Relaxed structures from a DFT study of a vacancy of Mo in free-standing monolayer MoS2 (2H) under 2% biaxial tension

They can include metastable forms and reference structures, such as a clean host or a free molecule. Learned potentials proposed many of the starting structures, and made any amorphous part.

A slab (Mo35S72, charge -2, net moment 2 μB), relaxed in r2SCAN+rVV10:
107
Lattice="19.4144 0 0 -9.7072 16.8134 0 0 0 19" pbc="T T F"
S -6.432 13.048 7.932
S -4.811 15.86 7.932
S 16.232 1.837 7.981
S 3.223 1.89 7.975
S 6.478 1.864 7.974
S 9.719 1.865 7.967
S 12.963 1.858 7.968
S 0.038 2.021 7.967
S -1.615 4.72 7.969
S 4.86 4.681 7.966
S 8.098 4.666 7.968
S 11.338 4.662 7.967
S 14.579 4.657 7.968
S 1.632 4.757 7.961
S -3.232 7.486 7.961
S -0.003 7.51 7.958
S 3.235 7.5 7.959
S 6.473 7.471 7.967
S 9.715 7.466 7.968
S 12.952 7.463 7.967
S -4.84 10.263 7.96
S -1.62 10.283 7.96
S 1.603 10.282 7.96
S 4.828 10.26 7.959
S 8.082 10.264 7.966
S 11.332 10.271 7.974
S 6.401 13.019 7.96
S -3.228 13.072 7.968
S -0.009 13.073 7.96
S 3.2 13.059 7.957
S 9.681 13.079 7.976
S 7.973 15.768 7.965
S -1.601 15.872 7.96
S 1.607 15.868 7.961
S 4.81 15.85 7.968
S -8.382 16.047 8.48
Mo 3.392 0.013 9.5
Mo 4.856 2.816 9.501
Mo 8.101 2.797 9.501
Mo 11.341 2.794 9.501
Mo 14.59 2.785 9.501
Mo -1.583 2.854 9.502
Mo 1.605 2.91 9.501
Mo -3.235 5.633 9.501
Mo 6.478 5.605 9.501
Mo 9.718 5.598 9.501
Mo 12.957 5.594 9.501
Mo 0.007 5.665 9.501
Mo 3.25 5.654 9.501
Mo -4.846 8.406 9.501
Mo -1.618 8.427 9.501
Mo 1.613 8.429 9.501
Mo 4.846 8.41 9.501
Mo 8.092 8.4 9.501
Mo 11.334 8.399 9.501
Mo -6.44 11.196 9.5
Mo -3.231 11.203 9.501
Mo -0.009 11.213 9.501
Mo 3.212 11.201 9.501
Mo 6.435 11.17 9.501
Mo 9.696 11.2 9.501
Mo 11.395 13.869 9.5
Mo -4.845 14.006 9.5
Mo -1.611 14.009 9.501
Mo 1.599 14 9.501
Mo 4.802 13.973 9.5
Mo 7.985 13.969 9.5
Mo -3.21 16.792 9.501
Mo 0.003 16.805 9.501
Mo 3.211 16.797 9.501
Mo 6.441 16.756 9.501
S -8.384 16.049 10.514
S 16.232 1.837 11.021
S 3.223 1.889 11.026
S 6.478 1.863 11.028
S 9.719 1.864 11.035
S 12.963 1.858 11.034
S 0.037 2.022 11.036
S -1.615 4.72 11.034
S 4.86 4.681 11.036
S 8.098 4.666 11.035
S 11.338 4.662 11.035
S 14.579 4.657 11.034
S 1.632 4.757 11.042
S -3.232 7.486 11.041
S -0.003 7.51 11.044
S 3.235 7.5 11.043
S 6.473 7.471 11.035
S 9.715 7.467 11.034
S 12.952 7.463 11.035
S -4.84 10.263 11.041
S -1.62 10.283 11.042
S 1.603 10.282 11.042
S 4.828 10.261 11.043
S 8.082 10.264 11.036
S 11.332 10.271 11.028
S 6.401 13.019 11.041
S -3.228 13.072 11.033
S -0.009 13.073 11.042
S 3.201 13.059 11.044
S 9.682 13.079 11.024
S 7.972 15.768 11.036
S -1.602 15.872 11.041
S 1.607 15.868 11.04
S 4.81 15.85 11.033
S -6.433 13.049 11.068
S -4.812 15.86 11.068

A slab (Mo35S72, charge -2), relaxed in r2SCAN+rVV10:
107
Lattice="19.4144 0 0 -9.7072 16.8134 0 0 0 19" pbc="T T F"
S -0.011 2.053 7.946
S 7.922 15.798 7.946
S 16.275 1.815 8.006
S 3.203 1.861 7.975
S 6.47 1.863 7.963
S 9.715 1.865 7.966
S 12.972 1.86 7.967
S 14.582 4.65 7.967
S 1.632 4.729 7.97
S 4.856 4.664 7.966
S 8.095 4.666 7.964
S 11.338 4.663 7.966
S -1.616 4.765 7.958
S -3.238 7.499 7.961
S 0.003 7.515 7.955
S 3.239 7.491 7.958
S 6.476 7.47 7.965
S 9.713 7.469 7.965
S 12.948 7.467 7.966
S -4.845 10.274 7.959
S -1.618 10.285 7.958
S 1.609 10.28 7.959
S 4.84 10.264 7.959
S 8.095 10.276 7.967
S 11.327 10.278 7.964
S 6.427 13.037 7.971
S -6.443 13.055 7.964
S -3.223 13.069 7.956
S -0.009 13.071 7.958
S 3.199 13.052 7.954
S 9.697 13.11 7.976
S -8.028 15.843 7.983
S 4.773 15.83 7.959
S -4.821 15.863 7.965
S -1.613 15.871 7.959
S 1.594 15.867 7.96
Mo 4.848 2.79 9.499
Mo 8.092 2.799 9.499
Mo 11.342 2.794 9.499
Mo 14.603 2.778 9.5
Mo -1.515 2.913 9.499
Mo 1.622 2.859 9.5
Mo -3.241 5.643 9.5
Mo 3.251 5.639 9.499
Mo 6.476 5.6 9.499
Mo 9.716 5.599 9.499
Mo 12.958 5.594 9.499
Mo 0.004 5.674 9.5
Mo -4.851 8.416 9.499
Mo -1.616 8.431 9.499
Mo 1.619 8.427 9.499
Mo 4.852 8.408 9.499
Mo 8.095 8.405 9.499
Mo 11.329 8.405 9.499
Mo -6.455 11.191 9.499
Mo -3.228 11.209 9.499
Mo -0.005 11.211 9.499
Mo 3.219 11.199 9.499
Mo 6.449 11.18 9.499
Mo 9.714 11.22 9.499
Mo -8.043 14.032 9.5
Mo -4.824 13.993 9.498
Mo -1.615 14.003 9.499
Mo 1.597 13.997 9.499
Mo 4.793 13.972 9.5
Mo 8.041 13.98 9.5
Mo 6.428 16.671 9.5
Mo -6.467 16.762 9.5
Mo -3.213 16.807 9.499
Mo -0.007 16.805 9.499
Mo 3.199 16.798 9.499
S 16.274 1.815 10.994
S 3.204 1.86 11.024
S 6.471 1.863 11.034
S 9.715 1.865 11.032
S 12.971 1.86 11.032
S 14.581 4.65 11.032
S 1.632 4.729 11.028
S 4.856 4.664 11.031
S 8.095 4.666 11.033
S 11.338 4.663 11.032
S -1.616 4.764 11.041
S -3.238 7.499 11.038
S 0.003 7.516 11.043
S 3.239 7.491 11.04
S 6.476 7.47 11.032
S 9.713 7.469 11.033
S 12.948 7.467 11.032
S -4.845 10.274 11.039
S -1.618 10.285 11.04
S 1.609 10.28 11.04
S 4.84 10.263 11.04
S 8.095 10.276 11.032
S 11.328 10.277 11.034
S 6.427 13.037 11.029
S -6.442 13.055 11.033
S -3.223 13.069 11.041
S -0.01 13.071 11.04
S 3.199 13.052 11.044
S 9.697 13.109 11.023
S -8.023 15.84 11.02
S 4.773 15.83 11.04
S -4.82 15.863 11.033
S -1.613 15.871 11.038
S 1.594 15.867 11.038
S -0.011 2.052 11.053
S 7.922 15.798 11.054

A slab (Mo35S72, charge -2, net moment 4 μB), relaxed in r2SCAN+rVV10:
107
Lattice="19.4144 0 0 -9.7072 16.8134 0 0 0 19" pbc="T T F"
S -6.433 13.059 7.95
S 16.238 1.834 7.983
S 3.206 1.864 7.981
S 6.47 1.865 7.969
S 9.715 1.867 7.966
S 12.962 1.86 7.967
S 0.025 1.989 7.962
S -1.612 4.722 7.964
S 1.626 4.736 7.962
S 4.854 4.671 7.966
S 8.094 4.668 7.966
S 11.336 4.665 7.966
S 14.578 4.658 7.967
S -3.233 7.488 7.96
S 0 7.507 7.957
S 3.236 7.493 7.96
S 6.474 7.472 7.966
S 9.713 7.472 7.966
S 12.949 7.468 7.966
S -4.844 10.27 7.961
S -1.617 10.282 7.959
S 1.608 10.281 7.959
S 4.836 10.265 7.96
S 8.09 10.277 7.965
S 11.328 10.28 7.968
S 6.419 13.038 7.962
S -3.219 13.069 7.961
S -0.006 13.073 7.959
S 3.205 13.061 7.956
S 9.696 13.108 7.98
S 4.811 15.849 7.964
S 7.992 15.796 7.956
S -4.817 15.857 7.95
S -1.608 15.874 7.961
S 1.605 15.87 7.96
S -8.12 15.9 8.09
Mo 4.848 2.802 9.5
Mo 8.094 2.799 9.5
Mo 11.338 2.797 9.499
Mo 14.591 2.785 9.499
Mo -1.573 2.86 9.499
Mo 1.598 2.883 9.501
Mo -3.235 5.632 9.499
Mo 3.247 5.641 9.5
Mo 6.474 5.604 9.5
Mo 9.715 5.601 9.499
Mo 12.955 5.597 9.499
Mo 0.005 5.66 9.499
Mo -4.848 8.41 9.499
Mo -1.617 8.426 9.499
Mo 1.615 8.426 9.499
Mo 4.849 8.41 9.499
Mo 8.092 8.407 9.499
Mo 11.331 8.407 9.499
Mo -6.452 11.2 9.499
Mo -3.228 11.206 9.499
Mo -0.005 11.212 9.499
Mo 3.217 11.202 9.499
Mo 6.446 11.182 9.499
Mo 9.705 11.217 9.499
Mo -8.024 13.964 9.499
Mo -4.827 13.997 9.5
Mo -1.611 14.007 9.5
Mo 1.602 14.002 9.499
Mo 4.807 13.98 9.499
Mo 8.009 13.992 9.499
Mo 6.444 16.745 9.498
Mo -6.396 16.782 9.5
Mo -3.217 16.803 9.5
Mo 0 16.808 9.5
Mo 3.212 16.8 9.499
S -8.122 15.9 10.909
S 16.237 1.834 11.014
S 3.207 1.864 11.02
S 6.47 1.865 11.032
S 9.715 1.867 11.033
S 12.963 1.86 11.031
S 0.025 1.99 11.039
S -1.613 4.722 11.034
S 1.626 4.737 11.038
S 4.854 4.671 11.034
S 8.095 4.668 11.033
S 11.336 4.665 11.033
S 14.578 4.658 11.031
S -3.234 7.488 11.038
S -0.001 7.507 11.042
S 3.236 7.493 11.039
S 6.474 7.473 11.033
S 9.713 7.472 11.033
S 12.949 7.468 11.033
S -4.844 10.27 11.038
S -1.617 10.282 11.04
S 1.608 10.281 11.04
S 4.836 10.266 11.039
S 8.09 10.277 11.033
S 11.327 10.28 11.031
S 6.418 13.038 11.036
S -6.433 13.059 11.05
S -3.219 13.068 11.038
S -0.005 13.073 11.04
S 3.206 13.061 11.042
S 9.696 13.108 11.018
S 4.811 15.85 11.033
S 7.991 15.797 11.041
S -1.608 15.874 11.038
S 1.606 15.87 11.038
S -4.817 15.857 11.05

A slab (Mo35S72, charge -2), relaxed in HSE06:
107
Lattice="19.28 0 0 -9.64 16.697 0 0 0 19" pbc="T T F"
S 9.668 1.847 7.975
S 12.903 1.836 7.977
S 16.186 1.784 8.016
S 3.242 1.918 7.958
S 6.453 1.856 7.98
S 0.05 2.058 7.973
S 8.059 4.631 7.974
S 11.28 4.618 7.976
S 14.501 4.603 7.977
S -1.586 4.72 7.971
S 1.644 4.734 7.969
S 4.843 4.664 7.974
S -3.21 7.441 7.972
S 6.434 7.416 7.975
S 9.658 7.401 7.974
S 12.873 7.399 7.975
S 0 7.471 7.965
S 3.215 7.457 7.964
S -4.818 10.203 7.968
S -1.622 10.224 7.969
S 1.583 10.216 7.969
S 4.789 10.183 7.964
S 8.022 10.17 7.975
S 11.259 10.179 7.981
S 6.362 12.905 7.97
S 9.599 12.929 7.958
S -6.445 12.978 7.96
S -3.242 13.002 7.982
S -0.025 12.989 7.969
S 3.17 12.96 7.965
S 7.882 15.623 7.972
S 4.759 15.71 7.972
S -4.823 15.788 7.96
S -1.606 15.766 7.967
S 1.59 15.755 7.972
S -8.367 15.962 8.486
Mo 3.303 0.099 9.499
Mo 14.524 2.745 9.502
Mo 4.848 2.809 9.5
Mo 8.063 2.779 9.5
Mo 11.285 2.764 9.501
Mo -1.486 2.882 9.502
Mo 1.686 2.895 9.501
Mo 9.667 5.549 9.501
Mo 12.888 5.54 9.501
Mo -3.204 5.594 9.501
Mo 0.019 5.642 9.501
Mo 3.24 5.63 9.501
Mo 6.45 5.567 9.501
Mo 8.043 8.326 9.501
Mo 11.264 8.323 9.501
Mo -4.814 8.354 9.501
Mo -1.608 8.379 9.501
Mo 1.602 8.378 9.501
Mo 4.814 8.351 9.501
Mo -6.411 11.123 9.501
Mo -3.226 11.139 9.501
Mo -0.021 11.143 9.501
Mo 3.185 11.119 9.501
Mo 6.384 11.075 9.501
Mo 9.631 11.093 9.5
Mo 7.975 13.787 9.501
Mo 11.205 13.786 9.499
Mo -4.856 13.934 9.501
Mo -1.62 13.921 9.501
Mo 1.579 13.899 9.502
Mo 4.763 13.858 9.502
Mo 6.4 16.541 9.503
Mo -3.199 16.686 9.5
Mo -0.003 16.688 9.501
Mo 3.193 16.674 9.503
S -8.372 15.965 10.508
S 9.668 1.848 11.027
S 12.902 1.836 11.026
S 16.187 1.786 10.989
S 3.243 1.917 11.041
S 6.453 1.855 11.02
S 0.051 2.058 11.031
S 8.058 4.631 11.027
S 11.279 4.618 11.026
S 14.5 4.604 11.026
S -1.586 4.72 11.033
S 1.644 4.733 11.032
S 4.843 4.663 11.026
S -3.21 7.442 11.03
S 6.434 7.416 11.026
S 9.658 7.401 11.028
S 12.873 7.399 11.027
S 0.001 7.471 11.037
S 3.215 7.457 11.037
S -4.818 10.204 11.034
S -1.622 10.224 11.033
S 1.583 10.216 11.034
S 4.789 10.183 11.037
S 8.023 10.17 11.026
S 11.259 10.18 11.021
S 6.363 12.905 11.032
S 9.601 12.929 11.042
S -6.447 12.979 11.04
S -3.242 13.002 11.021
S -0.026 12.989 11.033
S 3.17 12.96 11.038
S 7.886 15.622 11.029
S 4.758 15.709 11.034
S -4.823 15.789 11.04
S -1.607 15.767 11.034
S 1.589 15.755 11.031

A slab (Mo35S72, charge -2, net moment 2 μB), relaxed in HSE06:
107
Lattice="19.28 0 0 -9.64 16.697 0 0 0 19" pbc="T T F"
S -6.369 12.951 7.933
S -4.773 15.759 7.944
S 12.874 1.847 7.976
S 16.127 1.827 7.993
S 3.216 1.887 7.976
S 6.441 1.854 7.981
S 9.655 1.854 7.974
S 0.032 2.011 7.977
S 8.046 4.638 7.974
S 11.261 4.633 7.974
S 14.478 4.626 7.975
S -1.601 4.692 7.974
S 1.626 4.722 7.966
S 4.831 4.655 7.974
S -3.209 7.434 7.968
S 3.212 7.448 7.965
S 6.431 7.423 7.974
S 9.649 7.418 7.975
S 12.862 7.414 7.974
S -0.002 7.456 7.964
S -4.804 10.19 7.968
S -1.609 10.21 7.966
S 1.589 10.208 7.966
S 4.79 10.185 7.967
S 8.028 10.197 7.973
S 11.25 10.205 7.981
S 6.334 12.918 7.965
S -3.201 12.983 7.976
S -0.011 12.981 7.966
S 3.167 12.964 7.963
S 9.61 13.008 7.996
S 7.884 15.634 7.968
S 4.757 15.734 7.971
S -1.589 15.763 7.966
S 1.589 15.758 7.968
S -8.319 15.933 8.489
Mo 3.364 0.031 9.5
Mo -1.556 2.845 9.499
Mo 4.832 2.802 9.5
Mo 8.05 2.783 9.5
Mo 11.264 2.778 9.5
Mo 14.49 2.768 9.5
Mo 1.621 2.889 9.5
Mo -3.211 5.594 9.5
Mo 0.008 5.626 9.5
Mo 3.23 5.617 9.5
Mo 6.439 5.571 9.5
Mo 9.653 5.562 9.5
Mo 12.868 5.558 9.5
Mo -4.811 8.347 9.5
Mo 4.812 8.35 9.5
Mo 8.037 8.346 9.5
Mo 11.256 8.344 9.5
Mo -1.607 8.368 9.5
Mo 1.601 8.369 9.5
Mo -6.394 11.116 9.5
Mo -3.207 11.125 9.5
Mo -0.011 11.134 9.5
Mo 3.184 11.12 9.5
Mo 6.387 11.088 9.5
Mo 9.627 11.127 9.5
Mo -7.928 13.775 9.5
Mo -4.804 13.912 9.5
Mo -1.598 13.913 9.5
Mo 1.582 13.901 9.5
Mo 4.752 13.869 9.5
Mo 7.888 13.876 9.5
Mo 6.366 16.633 9.5
Mo -3.181 16.678 9.5
Mo 0.001 16.691 9.5
Mo 3.18 16.681 9.5
S -8.317 15.932 10.513
S 12.874 1.847 11.024
S 16.127 1.828 11.007
S 3.216 1.887 11.023
S 6.441 1.854 11.018
S 9.655 1.854 11.026
S 0.032 2.011 11.022
S 8.046 4.638 11.026
S 11.261 4.633 11.026
S 14.478 4.626 11.025
S -1.601 4.692 11.025
S 1.626 4.722 11.033
S 4.831 4.655 11.026
S -3.209 7.434 11.031
S 3.212 7.448 11.035
S 6.43 7.422 11.026
S 9.649 7.418 11.025
S 12.862 7.414 11.026
S -0.002 7.456 11.035
S -4.804 10.19 11.032
S -1.609 10.21 11.033
S 1.589 10.208 11.034
S 4.79 10.185 11.033
S 8.028 10.197 11.028
S 11.25 10.205 11.019
S 6.334 12.918 11.036
S -3.201 12.983 11.024
S -0.011 12.981 11.033
S 3.167 12.964 11.037
S 9.61 13.008 11.004
S 7.885 15.634 11.032
S 4.757 15.734 11.03
S -1.589 15.763 11.034
S 1.589 15.758 11.032
S -6.369 12.95 11.067
S -4.773 15.76 11.056

A slab (Mo35S72, charge -2), relaxed in HSE06:
107
Lattice="19.28 0 0 -9.64 16.697 0 0 0 19" pbc="T T F"
S 12.89 1.841 7.978
S 16.162 1.8 8.008
S 3.223 1.904 7.969
S 6.444 1.855 7.982
S 9.66 1.851 7.976
S 0.043 2.053 7.975
S 8.051 4.633 7.975
S 11.27 4.624 7.977
S 14.49 4.612 7.978
S -1.596 4.718 7.971
S 1.634 4.742 7.967
S 4.835 4.66 7.975
S -3.212 7.441 7.972
S 6.43 7.418 7.975
S 9.652 7.407 7.975
S 12.867 7.404 7.976
S -0.003 7.471 7.965
S 3.213 7.457 7.965
S -4.812 10.197 7.968
S -1.617 10.22 7.969
S 1.585 10.216 7.969
S 4.788 10.185 7.965
S 8.022 10.179 7.974
S 11.255 10.187 7.982
S 6.351 12.91 7.967
S -6.415 12.963 7.951
S -3.224 12.992 7.98
S -0.02 12.987 7.969
S 3.168 12.963 7.965
S 9.602 12.953 7.969
S 7.883 15.632 7.973
S 4.756 15.72 7.971
S -4.795 15.77 7.951
S -1.598 15.765 7.968
S 1.589 15.757 7.972
S -8.342 15.947 8.483
Mo 3.336 0.058 9.499
Mo 4.837 2.807 9.501
Mo 8.055 2.78 9.502
Mo 11.274 2.77 9.502
Mo 14.509 2.754 9.502
Mo -1.518 2.878 9.501
Mo 1.644 2.909 9.501
Mo 12.878 5.547 9.502
Mo -3.211 5.598 9.502
Mo 0.012 5.644 9.501
Mo 3.236 5.63 9.501
Mo 6.442 5.568 9.501
Mo 9.659 5.554 9.502
Mo 8.038 8.333 9.501
Mo 11.259 8.33 9.502
Mo -4.815 8.352 9.502
Mo -1.609 8.377 9.502
Mo 1.601 8.378 9.502
Mo 4.812 8.353 9.501
Mo -6.403 11.118 9.501
Mo -3.219 11.132 9.502
Mo -0.017 11.141 9.502
Mo 3.184 11.121 9.502
Mo 6.383 11.08 9.501
Mo 9.627 11.104 9.5
Mo 7.943 13.818 9.5
Mo 11.257 13.778 9.499
Mo -4.834 13.922 9.5
Mo -1.611 13.917 9.502
Mo 1.58 13.901 9.502
Mo 4.758 13.864 9.501
Mo 6.388 16.571 9.501
Mo -3.19 16.682 9.501
Mo -0.002 16.69 9.502
Mo 3.186 16.677 9.502
S -8.346 15.949 10.508
S 12.89 1.841 11.027
S 16.162 1.799 10.995
S 3.222 1.902 11.031
S 6.443 1.855 11.02
S 9.66 1.851 11.028
S 0.043 2.053 11.028
S 8.05 4.633 11.028
S 11.27 4.624 11.027
S 14.49 4.612 11.027
S -1.596 4.717 11.032
S 1.634 4.741 11.035
S 4.835 4.659 11.027
S -3.212 7.441 11.033
S 6.43 7.418 11.027
S 9.652 7.407 11.028
S 12.867 7.405 11.028
S -0.002 7.47 11.038
S 3.213 7.457 11.037
S -4.813 10.198 11.035
S -1.617 10.22 11.035
S 1.585 10.216 11.035
S 4.789 10.185 11.037
S 8.022 10.179 11.027
S 11.254 10.188 11.02
S 6.352 12.911 11.034
S -6.417 12.965 11.049
S -3.225 12.993 11.023
S -0.02 12.987 11.035
S 3.169 12.963 11.038
S 9.603 12.954 11.03
S 7.883 15.632 11.027
S 4.756 15.719 11.032
S -4.797 15.77 11.049
S -1.599 15.765 11.035
S 1.589 15.757 11.033

A slab (Mo35S72, charge +2, net moment 2 μB), relaxed in HSE06:
107
Lattice="19.28 0 0 -9.64 16.697 0 0 0 19" pbc="T T F"
S -1.644 4.727 7.93
S 1.641 4.716 7.942
S -6.369 12.91 7.931
S 6.357 12.921 7.949
S 4.728 15.741 7.949
S -4.736 15.76 7.942
S 3.287 1.898 7.96
S 6.472 1.867 7.97
S 9.646 1.859 7.964
S 12.822 1.863 7.967
S 16.003 1.852 7.972
S 8.048 4.646 7.968
S 11.241 4.643 7.967
S 4.853 4.671 7.97
S 14.437 4.66 7.97
S -3.224 7.449 7.961
S 0 7.434 7.977
S 3.224 7.448 7.962
S 6.433 7.424 7.965
S 9.642 7.413 7.968
S 12.85 7.419 7.966
S -4.801 10.181 7.961
S -1.605 10.205 7.965
S 1.598 10.203 7.965
S 4.802 10.186 7.963
S 8.025 10.172 7.968
S 11.255 10.173 7.971
S 9.606 12.933 7.973
S -3.202 12.98 7.977
S -0.005 12.98 7.965
S 3.184 12.97 7.967
S -1.578 15.765 7.962
S 1.582 15.763 7.963
S 7.933 15.712 8.121
S -0.022 1.72 8.463
S -8.163 15.819 8.466
Mo 3.439 0.039 9.502
Mo 6.479 0 9.5
Mo 9.642 0.002 9.5
Mo 4.873 2.813 9.5
Mo 8.057 2.791 9.5
Mo 11.234 2.788 9.499
Mo 14.417 2.8 9.5
Mo 1.754 2.958 9.501
Mo 17.52 2.985 9.5
Mo -3.236 5.616 9.5
Mo 0.001 5.572 9.5
Mo 3.239 5.611 9.5
Mo 6.446 5.582 9.5
Mo 9.644 5.568 9.5
Mo 12.842 5.575 9.5
Mo -4.821 8.348 9.5
Mo 4.823 8.349 9.5
Mo 8.032 8.334 9.5
Mo 11.249 8.334 9.5
Mo -1.615 8.36 9.499
Mo 1.612 8.36 9.499
Mo -6.394 11.086 9.5
Mo -3.207 11.119 9.5
Mo -0.004 11.129 9.499
Mo 3.2 11.118 9.499
Mo 6.4 11.091 9.5
Mo 9.633 11.085 9.5
Mo 11.344 13.68 9.501
Mo 7.925 13.78 9.499
Mo -4.815 13.912 9.5
Mo -1.594 13.914 9.5
Mo 1.588 13.909 9.499
Mo 4.781 13.892 9.499
Mo 3.165 16.693 9.499
Mo 6.256 16.67 9.499
S -0.021 1.712 10.526
S -8.167 15.822 10.529
S 7.936 15.713 10.874
S 3.287 1.898 11.041
S 6.473 1.867 11.03
S 9.646 1.859 11.035
S 12.822 1.863 11.032
S 16.003 1.852 11.027
S 8.048 4.646 11.032
S 11.241 4.643 11.032
S 4.853 4.672 11.03
S 14.437 4.66 11.029
S -3.224 7.45 11.038
S 0 7.434 11.022
S 3.224 7.448 11.037
S 6.433 7.424 11.035
S 9.642 7.413 11.032
S 12.85 7.419 11.033
S -4.8 10.18 11.038
S -1.604 10.205 11.034
S 1.598 10.203 11.034
S 4.802 10.186 11.036
S 8.024 10.172 11.032
S 11.255 10.172 11.029
S 6.357 12.921 11.049
S 9.606 12.932 11.028
S -3.202 12.98 11.022
S -0.004 12.98 11.034
S 3.184 12.97 11.031
S 4.728 15.741 11.05
S -1.578 15.765 11.037
S 1.582 15.763 11.036
S -1.643 4.727 11.07
S 1.641 4.717 11.058
S -6.368 12.91 11.07
S -4.735 15.759 11.059

A slab (Mo35S72, charge +1, net moment 3 μB), relaxed in HSE06:
107
Lattice="19.28 0 0 -9.64 16.697 0 0 0 19" pbc="T T F"
S -1.609 4.72 7.949
S -6.402 12.946 7.946
S -4.772 15.77 7.948
S 16.117 1.83 7.993
S 3.245 1.909 7.968
S 6.46 1.866 7.973
S 9.658 1.858 7.969
S 12.865 1.852 7.967
S 8.053 4.643 7.969
S 11.259 4.635 7.97
S 14.465 4.625 7.972
S 1.635 4.732 7.95
S 4.849 4.666 7.97
S -3.219 7.435 7.966
S 3.222 7.45 7.963
S 6.437 7.425 7.968
S 9.649 7.413 7.969
S 12.857 7.411 7.968
S -0.002 7.455 7.966
S -4.813 10.188 7.965
S -1.616 10.21 7.965
S 1.59 10.208 7.965
S 4.798 10.188 7.964
S 8.029 10.184 7.968
S 11.25 10.185 7.973
S 6.351 12.921 7.967
S -3.219 12.988 7.978
S -0.017 12.983 7.966
S 3.169 12.964 7.961
S 9.601 12.965 7.975
S 7.845 15.648 7.951
S 4.742 15.729 7.968
S -1.59 15.769 7.965
S 1.587 15.762 7.967
S 0.022 1.972 8.091
S -8.275 15.915 8.475
Mo 3.378 0.049 9.5
Mo 6.46 0.002 9.5
Mo 9.641 0.001 9.499
Mo 4.856 2.812 9.499
Mo 8.059 2.79 9.499
Mo 11.263 2.78 9.499
Mo 14.474 2.765 9.498
Mo -1.607 2.924 9.498
Mo 1.676 2.935 9.499
Mo -3.219 5.588 9.498
Mo 0.007 5.612 9.498
Mo 3.24 5.614 9.499
Mo 6.448 5.578 9.499
Mo 9.655 5.563 9.499
Mo 12.863 5.56 9.499
Mo 8.04 8.34 9.499
Mo 11.254 8.335 9.499
Mo 14.459 8.344 9.499
Mo -1.614 8.364 9.499
Mo 1.607 8.365 9.499
Mo 4.821 8.351 9.499
Mo -6.41 11.105 9.5
Mo -3.218 11.126 9.499
Mo -0.015 11.133 9.499
Mo 3.19 11.121 9.499
Mo 6.397 11.088 9.499
Mo 9.631 11.108 9.5
Mo 7.93 13.846 9.5
Mo 11.293 13.758 9.5
Mo -4.831 13.921 9.5
Mo -1.608 13.918 9.499
Mo 1.582 13.903 9.499
Mo 4.756 13.873 9.499
Mo 6.367 16.585 9.497
Mo 3.18 16.693 9.499
S -8.274 15.915 10.527
S 0.021 1.971 10.903
S 16.118 1.829 11.002
S 3.245 1.909 11.031
S 6.46 1.866 11.026
S 9.658 1.858 11.029
S 12.866 1.852 11.031
S 8.053 4.643 11.029
S 11.259 4.635 11.028
S 14.465 4.625 11.025
S -1.609 4.719 11.047
S 1.634 4.732 11.047
S 4.849 4.666 11.028
S -3.219 7.435 11.031
S 3.221 7.45 11.035
S 6.437 7.425 11.03
S 9.649 7.413 11.029
S 12.857 7.41 11.03
S -0.002 7.454 11.031
S -4.813 10.188 11.034
S -1.616 10.21 11.033
S 1.59 10.207 11.032
S 4.797 10.188 11.034
S 8.028 10.184 11.03
S 11.25 10.185 11.026
S 6.35 12.92 11.032
S -3.218 12.987 11.021
S -0.017 12.983 11.032
S 3.169 12.964 11.037
S 9.6 12.965 11.026
S 7.845 15.647 11.047
S 4.744 15.73 11.029
S -1.59 15.769 11.034
S 1.588 15.762 11.031
S -6.402 12.945 11.054
S -4.771 15.77 11.052

A slab (Mo35S72), relaxed in HSE06:
107
Lattice="19.28 0 0 -9.64 16.697 0 0 0 19" pbc="T T F"
S 3.312 1.912 7.943
S 1.643 4.691 7.948
S -4.756 15.774 7.948
S 12.826 1.846 7.966
S 6.476 1.858 7.976
S 9.649 1.852 7.97
S 16.019 1.85 7.963
S 8.047 4.646 7.969
S 11.245 4.639 7.971
S 14.445 4.643 7.979
S -1.635 4.687 7.953
S 4.847 4.679 7.976
S -3.224 7.438 7.964
S -0.005 7.417 7.98
S 6.429 7.43 7.97
S 9.64 7.419 7.971
S 12.848 7.418 7.969
S 3.214 7.45 7.96
S -4.81 10.186 7.964
S -1.615 10.199 7.967
S 1.588 10.199 7.968
S 4.793 10.193 7.965
S 8.012 10.184 7.966
S 11.244 10.188 7.979
S -6.399 12.938 7.953
S 6.365 12.935 7.972
S 9.611 12.947 7.963
S -3.219 12.984 7.98
S -0.014 12.973 7.968
S 3.176 12.965 7.962
S 4.744 15.742 7.972
S 7.888 15.685 7.996
S -1.581 15.755 7.96
S 1.583 15.751 7.965
S 0.006 1.673 8.476
S -8.19 15.866 8.477
Mo 3.412 0.094 9.5
Mo 4.878 2.816 9.5
Mo 8.061 2.792 9.5
Mo 11.244 2.782 9.5
Mo 14.424 2.769 9.5
Mo 1.788 2.909 9.5
Mo 17.507 2.9 9.5
Mo -3.227 5.603 9.5
Mo 0.003 5.555 9.5
Mo 3.226 5.622 9.5
Mo 6.448 5.585 9.5
Mo 9.644 5.568 9.5
Mo 12.844 5.57 9.5
Mo 8.032 8.346 9.5
Mo 11.246 8.338 9.5
Mo 14.456 8.347 9.5
Mo -1.619 8.352 9.5
Mo 1.605 8.354 9.5
Mo 4.81 8.354 9.5
Mo -6.402 11.101 9.5
Mo -3.217 11.119 9.5
Mo -0.016 11.122 9.5
Mo 3.188 11.121 9.5
Mo 6.393 11.091 9.5
Mo 9.61 11.107 9.5
Mo 11.264 13.712 9.5
Mo -4.828 13.922 9.5
Mo -1.603 13.911 9.5
Mo 1.585 13.897 9.5
Mo 4.761 13.88 9.5
Mo 7.956 13.875 9.5
Mo 6.355 16.649 9.5
Mo -3.158 16.68 9.5
Mo 0 16.686 9.5
Mo 3.162 16.688 9.5
S 0.006 1.673 10.524
S -8.19 15.866 10.524
S 12.826 1.846 11.034
S 6.476 1.858 11.024
S 9.649 1.852 11.03
S 16.019 1.85 11.037
S 8.047 4.646 11.031
S 11.245 4.639 11.029
S 14.445 4.643 11.021
S -1.635 4.687 11.047
S 4.847 4.679 11.024
S -3.224 7.438 11.036
S -0.005 7.417 11.02
S 6.429 7.43 11.03
S 9.64 7.419 11.029
S 12.848 7.418 11.031
S 3.214 7.45 11.039
S -4.81 10.186 11.036
S -1.615 10.199 11.033
S 1.588 10.199 11.032
S 4.793 10.193 11.035
S 8.012 10.184 11.034
S 11.244 10.188 11.021
S -6.399 12.938 11.047
S 6.365 12.935 11.029
S 9.612 12.947 11.037
S -3.219 12.984 11.02
S -0.014 12.973 11.032
S 3.176 12.965 11.038
S 4.744 15.742 11.028
S 7.889 15.686 11.003
S -1.581 15.755 11.039
S 1.583 15.751 11.035
S 3.313 1.912 11.057
S 1.643 4.692 11.052
S -4.756 15.774 11.052
